Relaxed surfaces of Y23Ir20 (P-1)

Miller indices refer to the conventional cell with roughly a = 10.8 Å, b = 10.8 Å, c = 10.2 Å, alpha = 84.0°, beta = 58.2°, gamma = 107.5°. A slab's termination, or an adsorbate's site, needn't be the most stable one. Unless it was free, the lattice is the bulk crystal's, which may come from another functional.

A (2-12) slab (60 Ir and 69 Y atoms), relaxed in r2SCAN:
129
Lattice="10.2049 0 0 3.6268 20.8219 0 0 0 28.3284" pbc="T T F"
Y 9.831 8.671 7.796
Y 7.652 20.603 8.136
Y 2.862 5.572 8.28
Y 12.173 11.426 8.347
Ir 3.699 2.525 8.44
Ir 2.229 8.42 8.557
Y 6.377 2.236 8.719
Ir 11.845 14.238 8.726
Y 10.88 17.164 8.661
Y 5.188 8.098 8.815
Y 4.278 13.903 8.941
Ir 10.371 20.088 8.901
Ir 5.655 5.197 9.021
Y 13.225 19.735 9.11
Ir 4.568 11.003 9.235
Y 8.58 4.816 9.295
Ir 3.566 16.839 9.37
Ir 9.063 1.852 9.601
Ir 8.076 7.735 9.632
Y 7.377 10.72 9.61
Y 6.486 16.516 9.725
Y 1.673 1.48 9.938
Ir 6.904 13.641 9.969
Ir 5.903 19.391 9.971
Ir 10.245 10.165 10.136
Ir 1.198 4.353 10.223
Y 9.776 13.171 10.238
Y 10.845 7.128 10.432
Ir 9.281 16.02 10.63
Y 8.742 18.84 10.742
Ir 4.599 0.898 10.753
Y 4.094 3.799 10.872
Ir 3.544 6.728 10.878
Y 2.937 9.622 11.024
Ir 2.417 12.555 11.066
Y 12.196 15.424 11.222
Ir 11.581 18.351 11.228
Y 7.449 0.432 11.397
Ir 6.925 3.393 11.41
Y 6.38 6.271 11.503
Ir 5.796 9.197 11.555
Y 5.209 12.144 11.746
Y 4.168 17.944 11.874
Y 9.678 2.988 12.086
Y 8.603 8.795 12.245
Ir 8.082 11.62 12.299
Y 7.525 14.565 12.474
Ir 6.969 17.429 12.586
Y 6.428 20.359 12.655
Ir 2.298 2.392 12.76
Y 1.826 5.321 12.894
Ir 11.457 8.235 13.014
Y 10.906 11.173 12.971
Ir 10.36 14.027 13.075
Y 9.857 16.944 13.282
Y 5.161 1.94 13.449
Ir 9.284 19.878 13.383
Ir 4.646 4.872 13.532
Y 4.12 7.768 13.608
Ir 3.549 10.67 13.708
Y 3.011 13.561 13.837
Ir 12.695 16.483 13.887
Y 12.143 19.365 14.011
Ir 7.97 1.478 14.101
Y 7.446 4.389 14.164
Ir 6.921 7.301 14.228
Y 6.375 10.236 14.317
Ir 5.824 13.118 14.441
Y 5.302 16.04 14.492
Ir 4.765 18.931 14.621
Y 0.567 1.011 14.72
Ir 10.245 3.907 14.797
Y 9.73 6.839 14.879
Ir 9.235 9.723 14.945
Y 8.661 12.657 15.047
Ir 3.435 0.544 15.314
Ir 8.159 15.574 15.254
Y 2.861 3.457 15.434
Y 7.613 18.428 15.357
Ir 2.389 6.387 15.569
Y 1.886 9.242 15.674
Ir 11.549 12.172 15.742
Y 10.994 15.036 15.854
Ir 10.436 17.981 16.03
Y 9.915 20.806 16.083
Y 5.213 5.791 16.242
Y 4.145 11.657 16.454
Y 3.105 17.457 16.583
Y 8.511 2.508 16.826
Ir 12.722 20.404 16.773
Ir 7.967 5.386 16.919
Y 7.442 8.347 16.931
Ir 6.937 11.25 17.101
Y 6.323 14.177 17.107
Ir 5.897 17.046 17.262
Y 5.376 19.979 17.304
Ir 1.142 2.051 17.451
Y 10.798 4.98 17.457
Ir 10.292 7.881 17.576
Y 9.776 10.761 17.586
Ir 9.238 13.581 17.698
Y 4.047 1.651 17.896
Ir 3.489 4.426 18.105
Y 8.743 16.43 18.09
Ir 8.273 19.436 18.193
Y 3.014 7.299 18.39
Ir 2.411 10.21 18.358
Ir 11.614 15.959 18.359
Y 12.033 13.085 18.603
Ir 6.815 1.044 18.697
Ir 5.828 6.927 18.727
Y 11.141 18.881 18.718
Y 6.311 3.963 19.033
Ir 4.747 12.762 18.958
Ir 3.745 18.598 19.094
Y 5.293 9.866 19.218
Ir 9.236 3.582 19.308
Ir 8.148 9.513 19.427
Y 4.036 15.698 19.387
Y 9.703 0.681 19.513
Y 8.514 6.543 19.609
Ir 6.674 15.363 19.602
Y 7.638 12.437 19.667
Ir 2.457 0.359 19.771
Ir 11.192 6.254 19.889
Y 1.825 3.207 20.048
Y 6.346 18.175 19.981
Y 10.866 8.998 20.192
Y 5.06 0.108 20.533

A (-111) slab (60 Ir and 69 Y atoms), relaxed in r2SCAN:
129
Lattice="12.8268 0 0 0.8627 13.9659 0 0 0 31.1914" pbc="T T F"
Y 4.101 5.669 7.793
Y 1.687 1.964 7.973
Ir 4.325 3.023 8.469
Y 7.185 3.726 8.497
Y 4.574 0.101 8.623
Ir 2.847 13.281 8.705
Ir 9.874 4.596 9.04
Y 2.644 10.147 8.983
Y 12.655 5.974 9.19
Ir 7.198 1.013 9.32
Y 9.954 1.921 9.322
Ir 5.266 11.232 9.476
Y 8.077 12.091 9.489
Ir 2.7 7.156 9.571
Ir 12.722 3.069 9.805
Y 5.467 8.34 9.791
Y 12.653 0.071 10.172
Y 2.571 4.232 10.238
Ir 5.481 5.386 10.215
Ir 10.72 13.065 10.157
Ir 8.186 9.349 10.345
Y 10.977 10.166 10.32
Y 8.312 6.404 10.496
Ir 2.66 1.357 10.68
Ir 0.841 11.237 10.907
Y 5.409 2.398 11.038
Ir 11.035 7.347 11.089
Ir 8.139 3.427 11.239
Y 3.546 12.461 11.265
Y 0.858 8.402 11.399
Ir 6.276 13.465 11.498
Y 10.856 4.418 11.608
Ir 3.59 9.536 11.657
Y 8.122 0.502 11.887
Ir 0.741 5.533 11.964
Y 6.339 10.629 12.077
Ir 10.867 1.533 12.15
Y 3.616 6.64 12.241
Y 0.75 2.548 12.495
Ir 6.349 7.679 12.52
Y 11.736 12.612 12.713
Ir 3.55 3.71 12.899
Y 9.09 8.764 12.889
Y 6.353 4.824 13.062
Ir 11.805 9.776 13.231
Y 3.597 0.835 13.429
Ir 9.029 5.864 13.421
Y 1.712 10.837 13.621
Y 11.783 6.886 13.808
Y 9.042 2.93 14.024
Ir 4.461 11.923 14
Ir 1.734 7.944 14.155
Y 7.201 12.975 14.302
Ir 11.771 3.964 14.411
Y 4.479 9.011 14.457
Ir 9.074 0.037 14.633
Y 1.702 5.041 14.679
Ir 7.221 10.096 14.828
Y 11.804 1.065 14.943
Ir 4.461 6.099 15.026
Y 9.945 11.12 15.144
Ir 1.73 2.137 15.301
Y 7.225 7.188 15.325
Ir 12.695 12.153 15.503
Y 4.476 3.218 15.596
Ir 9.947 8.249 15.689
Ir 7.223 4.299 15.891
Y 2.591 13.214 15.866
Y 12.697 9.282 16.047
Ir 4.492 0.337 16.165
Y 9.975 5.371 16.249
Ir 2.594 10.306 16.364
Y 7.251 1.395 16.513
Ir 12.705 6.399 16.559
Y 5.336 11.391 16.734
Ir 10.008 2.472 16.781
Y 2.614 7.427 16.89
Ir 8.081 12.458 17.037
Y 12.737 3.506 17.167
Ir 5.354 8.479 17.192
Y 10.859 13.516 17.383
Y 8.103 9.565 17.57
Ir 12.75 0.572 17.77
Y 5.355 5.601 17.763
Ir 10.837 10.626 17.96
Y 2.599 1.612 18.13
Ir 5.403 2.726 18.292
Y 0.725 11.638 18.302
Y 10.906 7.79 18.478
Y 8.202 3.888 18.697
Ir 3.467 12.723 18.671
Ir 10.913 4.903 19.041
Y 6.199 13.762 18.951
Y 3.476 9.773 19.114
Ir 8.212 0.903 19.227
Y 0.831 5.934 19.304
Ir 6.225 10.866 19.535
Y 10.923 2.018 19.583
Ir 3.54 6.937 19.693
Y 8.958 12 19.793
Y 6.269 7.941 19.926
Ir 0.814 3.009 19.952
Ir 11.607 13.055 20.103
Y 3.544 4.039 20.153
Ir 8.975 9.165 20.284
Ir 6.293 5.079 20.512
Y 0.64 0.032 20.695
Ir 1.63 11.053 20.846
Y 11.666 10.236 20.872
Ir 3.472 1.05 20.976
Y 6.382 2.204 20.953
Y 9.126 6.366 21.02
Ir 11.922 7.337 21.034
Ir 9.057 3.367 21.386
Y 4.349 12.062 21.401
Ir 7.115 13.246 21.621
Y 1.739 8.311 21.703
Ir 4.549 9.17 21.715
Y 11.825 4.515 21.87
Ir 1.755 5.423 21.872
Y 9.124 0.463 22.002
Ir 11.905 1.84 22.151
Y 7.171 10.255 22.209
Ir 6.968 7.121 22.487
Y 4.378 6.335 22.569
Y 1.768 2.71 22.695
Ir 4.628 3.413 22.723
Y 7.266 4.472 23.219
Y 4.852 0.767 23.398

A (111) slab (40 Ir and 46 Y atoms), relaxed in r2SCAN with the first 31 atoms held:
86
Lattice="10.2049 0 0 0.228 13.9907 0 0 0 27.905" pbc="T T F"
Ir 9.291 12.356 11.647
Y 9.679 1.24 11.762
Ir 0.079 4.102 11.956
Y 0.684 6.99 12.074
Ir 1.304 9.887 12.186
Y 1.915 12.766 12.361
Ir 2.306 1.651 12.504
Y 2.934 4.528 12.639
Ir 3.518 7.411 12.767
Y 4.149 10.274 12.915
Ir 4.773 13.177 13.072
Y 5.137 2.07 13.182
Y 6.354 7.801 13.489
Ir 6.985 10.684 13.617
Y 7.611 13.581 13.738
Ir 7.979 2.472 13.876
Y 8.59 5.353 14.029
Ir 9.217 8.243 14.157
Y 9.818 11.129 14.29
Y 0.615 2.862 14.584
Ir 1.216 5.747 14.717
Y 1.843 8.638 14.845
Ir 2.454 11.519 14.998
Y 2.822 0.41 15.136
Ir 3.448 3.307 15.257
Y 4.079 6.19 15.385
Y 5.296 11.92 15.691
Ir 5.66 0.814 15.802
Y 6.284 3.716 15.959
Ir 6.915 6.58 16.107
Y 7.498 9.463 16.235
Y 3.093 13.292 7.737
Y 4.052 4.691 8.05
Ir 3.705 1.963 8.065
Y 5.496 10.656 8.202
Y 6.331 2.172 8.448
Ir 5.835 13.35 8.539
Y 7.533 7.808 8.777
Ir 6.841 4.996 8.855
Y 8.732 13.433 8.986
Ir 8.117 10.656 9.119
Y 9.782 5.411 9.273
Ir 10.242 8.131 9.614
Y 0.749 10.995 9.55
Y 1.732 2.744 9.806
Ir 1.363 13.823 9.804
Y 2.985 8.529 10.046
Ir 2.389 5.64 10.062
Ir 3.582 11.484 10.121
Y 4.023 0.448 10.516
Ir 4.608 3.319 10.564
Ir 5.781 9.049 10.706
Y 5.238 6.156 10.816
Ir 6.898 0.849 11.045
Y 6.432 11.95 11.029
Y 7.482 3.704 11.247
Ir 8.064 6.582 11.393
Y 8.644 9.449 11.573
Ir 8.094 12.341 16.382
Y 8.51 1.23 16.479
Ir 9.087 4.095 16.69
Y 9.741 6.962 16.765
Ir 0.164 9.874 17.014
Y 0.741 12.765 16.979
Ir 1.141 1.599 17.21
Y 1.731 4.463 17.277
Ir 2.361 7.361 17.479
Ir 3.578 13.266 17.718
Ir 4.614 5.086 17.932
Y 2.907 10.421 17.932
Y 4.016 2.198 18.064
Y 5.232 7.909 18.243
Ir 5.879 10.814 18.172
Ir 6.839 2.519 18.354
Y 6.413 13.667 18.506
Ir 8.042 8.259 18.664
Y 7.424 5.391 18.801
Ir 9.344 13.896 18.891
Y 8.666 11.104 18.956
Ir 0.131 5.527 19.229
Y 9.502 2.715 19.35
Y 0.495 8.225 19.637
Y 1.664 0.244 19.73
Ir 1.94 2.989 19.734
Ir 3.16 8.498 19.938
Y 2.936 5.763 20.036

A (1-21) slab (60 Ir and 69 Y atoms), relaxed in r2SCAN with the first 49 atoms held:
129
Lattice="10.2049 0 0 3.3988 19.9907 0 0 0 28.8921" pbc="T T F"
Y 6.386 13.961 11.924
Y 7.509 3.178 12.114
Ir 9.224 13.167 12.104
Ir 10.346 2.424 12.308
Y 12.08 12.389 12.314
Y 3 1.624 12.495
Ir 5.828 0.822 12.681
Y 7.53 10.82 12.702
Y 8.667 0.055 12.893
Ir 10.361 10.048 12.881
Y 3.02 9.28 13.111
Ir 4.703 19.286 13.111
Ir 5.855 8.476 13.275
Y 7.548 18.476 13.271
Y 8.689 7.691 13.478
Ir 10.384 17.685 13.46
Ir 1.334 6.93 13.681
Y 3.012 16.912 13.691
Y 4.161 6.167 13.885
Ir 5.853 16.122 13.86
Y 8.694 15.341 14.043
Ir 6.993 5.338 14.063
Ir 11.526 14.571 14.249
Y 9.824 4.567 14.269
Y 4.153 13.741 14.427
Ir 2.46 3.787 14.452
Y 5.301 2.997 14.621
Ir 6.979 12.979 14.631
Y 9.829 12.218 14.834
Ir 8.134 2.224 14.852
Y 0.765 1.433 15.041
Ir 2.458 11.433 15.036
Ir 3.61 0.623 15.201
Y 5.294 10.628 15.201
Ir 8.157 9.861 15.431
Y 9.851 19.853 15.419
Y 10.988 9.088 15.61
Ir 12.69 19.087 15.631
Y 5.314 18.285 15.817
Y 6.439 7.52 15.998
Ir 8.172 17.485 16.004
Ir 9.294 6.742 16.208
Y 11.01 16.731 16.198
Y 1.927 5.948 16.388
Ir 4.765 5.154 16.568
Y 6.449 15.156 16.578
Y 7.621 4.377 16.778
Ir 9.287 14.402 16.772
Y 12.145 13.602 16.96
Y 11.868 11.246 7.747
Y 7.334 9.687 8.106
Ir 4.19 10.305 8.207
Y 2.812 7.977 8.341
Ir 10.186 8.966 8.433
Y 11.916 18.911 8.364
Y 7.396 17.393 8.618
Y 8.592 6.518 8.746
Ir 4.27 17.965 8.739
Ir 5.747 7.422 8.82
Y 2.87 15.667 8.966
Ir 10.217 16.579 8.997
Y 4.138 4.951 9.097
Ir 1.234 5.688 9.203
Y 8.664 14.127 9.247
Ir 5.918 15.092 9.372
Y 9.806 3.35 9.556
Ir 6.948 4.128 9.576
Y 4.219 12.622 9.655
Ir 11.502 13.267 9.651
Y 5.309 1.677 9.823
Ir 2.532 2.681 9.944
Ir 6.974 11.773 10.04
Ir 8.126 0.937 10.229
Y 9.738 11.003 10.235
Y 0.839 0.255 10.285
Ir 2.348 10.222 10.418
Y 5.188 9.43 10.633
Ir 7.013 19.404 10.589
Ir 8.036 8.613 10.716
Y 9.745 18.612 10.805
Y 10.9 7.852 10.949
Ir 12.594 17.873 10.986
Ir 3.538 7.071 11.113
Y 5.236 17.09 11.179
Y 6.37 6.272 11.331
Ir 9.227 5.48 11.504
Y 10.89 15.504 11.513
Y 1.897 4.745 11.729
Ir 3.517 14.746 11.705
Y 3.07 2.819 17.136
Ir 4.785 12.817 17.189
Ir 5.911 2.057 17.398
Y 7.606 12.058 17.384
Y 8.764 1.281 17.608
Ir 10.462 11.293 17.596
Y 3.115 10.47 17.684
Ir 1.412 0.506 17.841
Ir 5.954 9.692 17.902
Y 7.654 19.666 17.909
Y 8.76 8.916 18.069
Ir 10.543 18.91 18.249
Ir 11.535 8.121 18.277
Y 3.155 18.198 18.366
Ir 5.979 17.323 18.522
Y 4.105 7.302 18.639
Y 8.763 16.5 18.637
Ir 6.978 6.616 18.655
Ir 11.532 15.761 18.841
Ir 2.396 4.897 18.932
Y 9.783 5.844 19.062
Ir 8.223 3.395 19.324
Y 5.348 4.211 19.33
Ir 7 14.297 19.251
Y 4.084 14.947 19.263
Ir 2.486 12.464 19.491
Y 9.879 13.397 19.626
Ir 3.704 1.855 19.674
Y 0.881 2.704 19.724
Ir 8.286 10.946 19.89
Y 5.451 11.932 19.998
Y 6.428 1.021 20.107
Ir 4.097 9.595 20.116
Y 11.15 10.205 20.206
Ir 8.378 18.507 20.469
Y 6.633 8.657 20.565
Y 5.707 19.518 20.571
Ir 4.123 17.274 20.759
Y 11.087 17.588 20.794
Y 6.683 16.298 21.185

A (233) slab (100 Ir and 115 Y atoms), relaxed in r2SCAN:
215
Lattice="13.9925 0 0 7.0166 26.815 0 0 0 25.0914" pbc="T T F"
Y 9.565 7.457 7.509
Y 2.864 0.609 7.621
Y 14.472 2.856 7.612
Y 11.964 5.202 7.578
Y 12.852 10.866 7.635
Y 4.701 12.359 7.614
Y 10.342 13.347 7.624
Y 16.356 14.649 7.608
Y 7.985 15.615 7.591
Y 13.831 17.056 7.637
Y 5.497 18.081 7.622
Y 11.512 19.353 7.646
Y 17.211 20.487 7.64
Y 8.663 1.732 7.74
Y 6.241 4.028 7.723
Y 3.741 6.216 7.732
Y 15.173 8.608 7.66
Y 7.206 9.889 7.66
Y 8.999 21.741 7.724
Y 14.787 22.796 7.675
Y 6.49 23.952 7.691
Y 12.389 25.082 7.655
Y 18.107 26.23 7.712
Ir 15.741 11.586 7.796
Ir 5.133 15.18 7.839
Ir 10.901 16.315 7.808
Ir 16.699 17.553 7.838
Ir 0.019 0.018 7.901
Ir 11.576 2.32 7.901
Ir 9.15 4.613 7.899
Ir 14.854 5.733 7.921
Ir 6.716 6.983 7.851
Ir 12.396 8.057 7.892
Ir 9.972 10.4 7.859
Ir 7.573 12.798 7.85
Ir 14.282 19.842 7.867
Ir 6.067 21.041 7.884
Ir 11.882 22.229 7.877
Ir 9.463 24.553 7.892
Ir 5.757 1.135 7.972
Ir 3.322 3.425 7.96
Ir 17.639 23.377 7.978
Ir 15.213 25.687 7.966
Ir 2.557 7.535 10.029
Y 5.438 8.136 10.027
Ir 14.081 9.834 10.024
Y 2.994 10.46 9.987
Ir 5.867 11.054 9.957
Ir 11.671 12.218 9.96
Y 14.549 12.801 9.963
Ir 17.431 13.417 9.996
Ir 9.242 14.546 10.006
Y 12.126 15.151 10.006
Ir 14.992 15.731 9.952
Ir 6.844 16.923 9.964
Y 9.711 17.491 9.988
Ir 12.6 18.104 10.043
Y 7.303 19.816 9.997
Ir 10.171 20.437 10.012
Ir 1.665 1.744 10.146
Ir 7.45 2.917 10.145
Ir 4.971 5.2 10.11
Y 7.886 5.838 10.12
Ir 10.763 6.379 10.088
Y 11.17 9.256 10.123
Y 8.778 11.621 10.116
Y 6.342 13.993 10.102
Y 17.909 16.341 10.099
Y 15.509 18.692 10.119
Ir 18.397 19.253 10.061
Y 13.095 21.032 10.138
Ir 15.994 21.581 10.102
Ir 7.765 22.781 10.108
Ir 13.556 23.908 10.143
Ir 19.339 25.103 10.148
Ir 9.864 0.594 10.165
Y 12.778 1.192 10.168
Y 4.543 2.301 10.227
Y 10.354 3.503 10.17
Y 2.07 4.607 10.215
Y 13.621 6.908 10.174
Y 18.873 22.156 10.176
Y 10.69 23.409 10.162
Y 16.427 24.492 10.204
Y 8.229 25.68 10.169
Y 13.971 26.796 10.222
Ir 4.231 9.328 12.447
Y 7.102 9.895 12.432
Ir 15.783 11.639 12.394
Y 4.662 12.228 12.435
Ir 13.352 13.98 12.408
Y 16.21 14.556 12.432
Ir 8.482 18.647 12.44
Ir 6.653 7.016 12.504
Y 9.547 7.574 12.546
Y 15.33 8.732 12.523
Ir 9.987 10.481 12.531
Y 12.888 11.064 12.474
Ir 7.561 12.819 12.5
Y 10.471 13.415 12.479
Ir 5.134 15.166 12.511
Y 8.017 15.734 12.477
Y 13.777 16.882 12.459
Ir 16.671 17.474 12.513
Y 5.603 18.061 12.483
Y 11.358 19.241 12.492
Ir 14.277 19.817 12.543
Y 8.948 21.567 12.51
Ir 11.835 22.145 12.548
Y 8.623 1.732 12.612
Ir 11.534 2.328 12.591
Y 6.207 4.084 12.617
Ir 9.108 4.666 12.561
Ir 14.864 5.819 12.644
Y 3.765 6.416 12.568
Ir 12.442 8.131 12.587
Y 17.164 20.395 12.581
Y 14.753 22.721 12.599
Y 6.516 23.901 12.609
Ir 9.44 24.488 12.579
Y 12.334 25.08 12.633
Y 18.094 26.228 12.614
Ir 20.977 26.796 12.58
Y 2.885 0.591 12.66
Ir 5.743 1.167 12.683
Y 14.432 2.919 12.656
Ir 3.312 3.508 12.698
Y 11.992 5.252 12.66
Ir 17.63 23.315 12.651
Y 5.474 8.239 14.918
Y 3.032 10.54 14.876
Y 8.74 11.644 14.922
Ir 11.644 12.23 14.947
Y 14.552 12.847 14.864
Ir 17.43 13.403 14.946
Y 6.316 13.955 14.923
Ir 9.231 14.553 14.926
Y 12.14 15.166 14.869
Y 17.882 16.283 14.922
Ir 6.773 16.859 14.944
Y 9.684 17.47 14.887
Ir 12.556 18.054 14.949
Y 15.422 18.553 14.929
Y 7.238 19.806 14.915
Y 12.752 1.154 14.99
Y 10.317 3.526 14.976
Y 7.925 5.891 14.968
Ir 8.332 8.768 15.003
Y 11.209 9.309 14.972
Ir 14.124 9.947 14.981
Ir 18.347 19.181 14.983
Ir 10.118 20.381 14.989
Y 13.016 20.93 14.953
Ir 7.714 22.709 15.031
Y 10.602 23.27 14.972
Ir 13.511 23.859 15.048
Y 8.202 25.621 14.992
Ir 9.853 0.601 15.085
Ir 1.664 1.73 15.095
Y 4.546 2.346 15.128
Ir 7.424 2.929 15.132
Ir 13.228 4.093 15.134
Y 2.109 4.687 15.104
Ir 5.014 5.313 15.067
Y 13.657 7.011 15.065
Ir 2.545 7.612 15.063
Ir 15.94 21.525 15.079
Y 18.808 22.146 15.094
Y 16.4 24.471 15.103
Ir 19.268 25.04 15.127
Ir 11.119 26.231 15.139
Y 13.985 26.811 15.086
Ir 15.773 11.722 17.131
Ir 13.338 14.012 17.12
Ir 10.898 16.275 17.126
Ir 8.473 18.586 17.113
Ir 11.522 2.349 17.241
Ir 9.123 4.747 17.233
Ir 6.699 7.09 17.199
Ir 12.379 8.164 17.24
Ir 4.241 9.414 17.171
Ir 9.944 10.534 17.192
Ir 7.518 12.827 17.191
Ir 5.083 15.129 17.19
Ir 16.649 17.409 17.2
Ir 14.229 19.733 17.215
Ir 6.051 20.921 17.208
Ir 11.829 22.12 17.224
Ir 3.354 3.561 17.296
Ir 9.412 24.409 17.253
Ir 15.211 25.647 17.283
Ir 20.978 26.782 17.253
Y 11.889 5.258 17.431
Y 3.922 6.539 17.431
Y 15.354 8.932 17.359
Y 12.854 11.119 17.368
Y 10.432 13.415 17.351
Y 8.005 15.732 17.379
Y 13.723 16.88 17.437
Y 5.629 18.011 17.4
Y 11.324 19.166 17.416
Y 17.112 20.221 17.368
Y 14.6 22.609 17.446
Y 2.738 0.498 17.484
Y 8.753 1.801 17.467
Y 14.394 2.789 17.477
Y 6.243 4.281 17.456
Y 7.13 9.945 17.513
Y 4.622 12.291 17.479
Y 16.231 14.538 17.471
Y 8.901 21.475 17.451
Y 6.621 23.881 17.469
Y 12.28 24.906 17.454
Y 18.126 26.348 17.501
Y 9.53 7.69 17.582

A (4-31) slab (100 Ir and 115 Y atoms), relaxed in r2SCAN:
215
Lattice="11.2201 0 0 2.5388 33.5249 0 0 0 25.0304" pbc="T T F"
Y 4.609 2.216 7.539
Y 9.215 31.544 7.543
Y 1.564 0.906 7.569
Y 7.622 3.721 7.553
Y 10.652 5.147 7.576
Y 2.465 6.626 7.598
Y 5.487 8.051 7.601
Y 8.499 9.517 7.623
Y 12.456 16.734 7.63
Y 4.235 18.179 7.615
Y 10.319 21.078 7.59
Y 12.182 32.906 7.583
Y 11.508 10.942 7.659
Y 3.337 12.412 7.688
Y 6.34 13.847 7.673
Y 9.382 15.279 7.65
Y 7.319 19.614 7.664
Y 5.34 23.879 7.728
Y 8.284 25.232 7.681
Y 3.16 28.357 7.71
Y 6.211 29.872 7.687
Ir 7.197 0.791 7.798
Ir 10.184 2.247 7.783
Ir 2.045 3.681 7.787
Ir 5.042 5.17 7.805
Ir 8.091 6.597 7.822
Y 2.186 22.404 7.75
Y 11.365 26.827 7.754
Ir 5.708 26.911 7.848
Ir 11.807 29.831 7.784
Ir 6.634 32.792 7.772
Ir 11.077 8.081 7.871
Ir 2.908 9.495 7.868
Ir 5.916 10.93 7.9
Ir 8.94 12.422 7.884
Ir 11.934 13.885 7.902
Ir 3.775 15.329 7.883
Ir 6.819 16.76 7.89
Ir 9.913 18.159 7.908
Ir 1.674 19.664 7.932
Ir 4.783 21.025 7.943
Ir 10.885 23.921 7.932
Ir 7.786 22.454 7.955
Ir 0.011 0.008 9.925
Ir 7.7 30.583 9.932
Y 5.608 0.04 10.019
Ir 3.049 1.493 9.984
Y 8.656 1.507 10.046
Ir 6.096 2.945 9.98
Y 0.478 2.966 10.038
Y 3.524 4.398 10.039
Ir 9.126 4.403 10.02
Ir 0.936 5.863 10.008
Ir 3.977 7.31 10.044
Ir 9.819 26.187 10.007
Y 7.253 27.621 10.036
Ir 12.859 27.606 9.987
Ir 4.663 29.142 9.964
Y 10.25 29.149 9.964
Y 13.289 30.62 9.982
Y 5.09 32.094 9.952
Ir 10.734 32.074 9.967
Y 6.561 5.854 10.062
Y 9.571 7.302 10.084
Y 1.39 8.768 10.106
Ir 6.991 8.778 10.075
Y 4.395 10.215 10.127
Ir 10.02 10.231 10.085
Ir 1.802 11.69 10.087
Y 7.435 11.685 10.121
Ir 4.823 13.151 10.085
Y 10.448 13.153 10.145
Y 2.27 14.593 10.147
Ir 7.868 14.585 10.094
Y 5.317 16.063 10.143
Ir 2.753 17.483 10.097
Ir 8.86 20.356 10.118
Ir 3.745 23.264 10.078
Ir 6.813 24.677 10.085
Y 12.42 24.676 10.131
Y 4.22 26.155 10.079
Y 8.399 17.446 10.159
Y 11.415 18.946 10.17
Y 3.258 20.35 10.203
Y 6.303 21.77 10.223
Y 9.378 23.228 10.192
Y 1.518 0.744 12.407
Y 4.57 2.196 12.444
Ir 8.716 28.432 12.444
Y 6.166 29.904 12.435
Ir 11.763 29.885 12.376
Ir 3.592 31.364 12.395
Y 9.203 31.355 12.395
Ir 6.623 32.797 12.408
Y 12.238 32.826 12.412
Ir 7.129 0.76 12.457
Ir 10.175 2.197 12.463
Ir 1.985 3.655 12.472
Y 7.6 3.661 12.466
Ir 5.041 5.091 12.47
Y 10.665 5.09 12.487
Y 2.472 6.537 12.484
Y 5.521 7.973 12.503
Ir 11.099 8.021 12.503
Y 8.523 9.469 12.515
Ir 5.948 10.916 12.527
Y 11.526 10.965 12.527
Y 3.355 12.4 12.546
Y 6.382 13.848 12.543
Ir 5.701 26.968 12.467
Y 11.303 26.968 12.478
Y 3.126 28.43 12.457
Ir 12.006 13.847 12.561
Ir 3.841 15.283 12.558
Y 9.446 15.277 12.564
Ir 6.872 16.741 12.568
Y 12.477 16.742 12.586
Y 4.309 18.194 12.623
Ir 9.918 18.178 12.573
Y 7.347 19.636 12.619
Ir 1.743 19.666 12.623
Ir 4.773 21.099 12.635
Y 10.383 21.108 12.636
Y 2.2 22.559 12.596
Y 5.24 24.032 12.573
Ir 10.87 24.031 12.586
Ir 2.665 25.495 12.563
Y 8.283 25.495 12.552
Ir 7.822 22.578 12.654
Y 10.208 29.235 14.838
Y 13.283 30.693 14.807
Y 5.107 32.113 14.828
Ir 3.074 1.455 14.934
Y 8.648 1.492 14.872
Y 0.509 2.875 14.888
Y 3.557 4.345 14.884
Ir 9.179 4.353 14.936
Ir 1.004 5.787 14.946
Y 6.599 5.785 14.885
Ir 4.024 7.247 14.944
Y 9.611 7.253 14.91
Y 1.432 8.723 14.903
Ir 7.027 8.707 14.946
Y 4.437 10.17 14.924
Y 7.476 11.636 14.946
Y 7.166 27.787 14.899
Ir 12.772 27.786 14.946
Ir 10.726 32.106 14.913
Y 8.171 33.517 14.86
Ir 10.056 10.16 14.956
Ir 1.85 11.628 14.986
Ir 4.891 13.075 15.022
Y 10.486 13.084 14.968
Y 2.303 14.54 14.992
Ir 7.921 14.535 15.01
Y 5.348 15.972 14.992
Ir 2.778 17.445 15.047
Y 8.39 17.431 14.984
Y 11.439 18.898 15.012
Y 6.296 21.842 15.048
Y 12.333 24.841 14.995
Ir 6.726 24.857 15.044
Y 4.146 26.308 14.951
Ir 9.767 26.276 15.023
Ir 4.621 29.199 14.952
Ir 10.951 15.993 15.05
Ir 5.816 18.93 15.106
Y 3.276 20.369 15.078
Ir 8.852 20.388 15.063
Ir 11.886 21.88 15.098
Ir 3.703 23.321 15.066
Y 9.336 23.313 15.066
Ir 7.134 0.779 17.123
Ir 10.227 2.178 17.141
Ir 2.052 3.609 17.148
Ir 5.112 5.052 17.129
Ir 8.107 6.516 17.146
Ir 11.131 8.008 17.131
Ir 8.701 28.542 17.098
Ir 11.8 30.009 17.076
Ir 3.583 31.438 17.087
Ir 6.692 32.799 17.099
Ir 2.919 9.443 17.162
Ir 5.97 10.857 17.159
Ir 8.955 12.341 17.208
Ir 12.004 13.768 17.225
Ir 3.782 15.257 17.243
Ir 6.862 16.691 17.247
Ir 9.849 18.147 17.232
Ir 7.779 22.632 17.246
Ir 2.657 25.552 17.182
Y 2.489 6.526 17.342
Ir 1.731 19.671 17.258
Y 2.154 22.591 17.344
Y 5.206 24.105 17.321
Y 8.22 25.636 17.276
Y 11.302 27.231 17.35
Y 3.026 28.584 17.303
Y 6.18 30.058 17.28
Y 1.592 0.759 17.416
Y 4.59 2.204 17.4
Y 7.665 3.658 17.38
Y 10.707 5.091 17.357
Y 5.539 7.996 17.372
Y 8.548 9.42 17.408
Y 11.56 10.887 17.43
Y 3.362 12.312 17.432
Y 7.403 19.557 17.448
Y 9.267 31.384 17.44
Y 12.267 32.849 17.367
Y 6.395 13.791 17.455
Y 9.424 15.217 17.477
Y 12.438 16.722 17.491
Y 4.262 18.032 17.461
Y 10.371 20.918 17.487
